Relaxed structures: Si0.0625Ge0.9375/Si0.09375Ge0.90625 on Si(001)

Each layer is strained to the substrate's lattice, and an alloy is one quasirandom cell.

A superlattice of the two layers (87 Ge and 9 Si atoms), relaxed in r2SCAN:
96
Lattice="7.682 0 0 0 7.682 0 0 0 34.6712" pbc="T T T"
Ge 0.025 0.005 0.74
Ge 3.816 0.007 0.737
Ge 0.003 3.836 0.704
Ge 3.837 3.835 0.691
Si 1.921 0.007 2.159
Ge 5.761 0 2.165
Ge 1.922 3.835 2.153
Ge 5.759 3.841 2.15
Ge 1.921 1.895 3.588
Ge 5.761 1.923 3.609
Ge 1.921 5.788 3.58
Ge 5.761 5.759 3.61
Ge 0.004 1.919 5.052
Ge 3.836 1.919 5.052
Ge 0.006 5.763 5.057
Ge 3.835 5.764 5.052
Ge 0 0.006 6.513
Ge 3.84 0.001 6.506
Ge 0.005 3.836 6.51
Ge 3.836 3.841 6.503
Ge 1.925 0.006 7.962
Ge 5.757 0.005 7.961
Ge 1.925 3.835 7.964
Ge 5.757 3.836 7.962
Ge 1.949 1.921 9.429
Ge 5.733 1.916 9.433
Ge 1.921 5.761 9.404
Ge 5.761 5.766 9.408
Ge 0.003 1.916 10.858
Si 3.837 1.917 10.86
Ge 0.003 5.766 10.857
Ge 3.838 5.764 10.859
Ge 0.028 0 12.32
Ge 3.814 0.027 12.297
Ge 3.842 3.813 12.282
Ge 7.681 3.841 12.301
Si 1.926 0.003 13.737
Ge 5.757 0.004 13.734
Ge 1.923 3.839 13.745
Ge 5.76 3.837 13.752
Ge 1.917 1.888 15.168
Ge 5.766 1.909 15.2
Ge 1.923 5.794 15.169
Ge 5.761 5.773 15.192
Ge 0.01 1.884 16.647
Ge 3.832 1.909 16.627
Ge 0.004 5.798 16.645
Ge 3.838 5.773 16.635
Si 0.021 0.002 18.091
Ge 3.819 0.004 18.099
Ge 0.001 3.839 18.061
Ge 3.84 3.837 18.064
Si 1.893 0.001 19.484
Ge 5.792 0.026 19.507
Ge 1.92 3.842 19.507
Ge 5.763 3.813 19.523
Ge 1.915 1.888 20.921
Si 5.766 1.915 20.943
Ge 1.915 5.795 20.922
Ge 5.765 5.765 20.944
Ge 3.863 1.914 22.358
Ge 7.659 1.917 22.365
Ge 0.004 5.764 22.39
Ge 3.835 5.768 22.384
Ge 3.844 0.005 23.833
Ge 7.678 0.005 23.833
Ge 0.001 3.836 23.829
Ge 3.84 3.836 23.829
Ge 1.92 0.004 25.282
Ge 5.762 0.001 25.285
Ge 1.916 3.836 25.287
Ge 5.766 3.84 25.291
Ge 1.916 1.917 26.741
Ge 5.767 1.913 26.743
Ge 1.916 5.765 26.739
Ge 5.767 5.769 26.742
Ge 0.002 1.889 28.207
Ge 3.839 1.916 28.183
Ge 3.843 5.766 28.188
Ge 7.681 5.793 28.212
Si 0.02 0.004 29.647
Ge 3.82 0.003 29.649
Ge 3.848 3.838 29.63
Ge 7.675 3.837 29.629
Si 1.894 0 31.037
Ge 5.789 0.026 31.063
Ge 1.919 3.842 31.064
Ge 5.762 3.813 31.1
Ge 1.913 1.887 32.474
Si 5.768 1.906 32.509
Ge 1.915 5.797 32.476
Ge 5.765 5.774 32.511
Ge 3.858 1.903 33.912
Ge 7.664 1.909 33.926
Ge 3.83 5.779 33.942
Ge 0.009 5.773 33.95
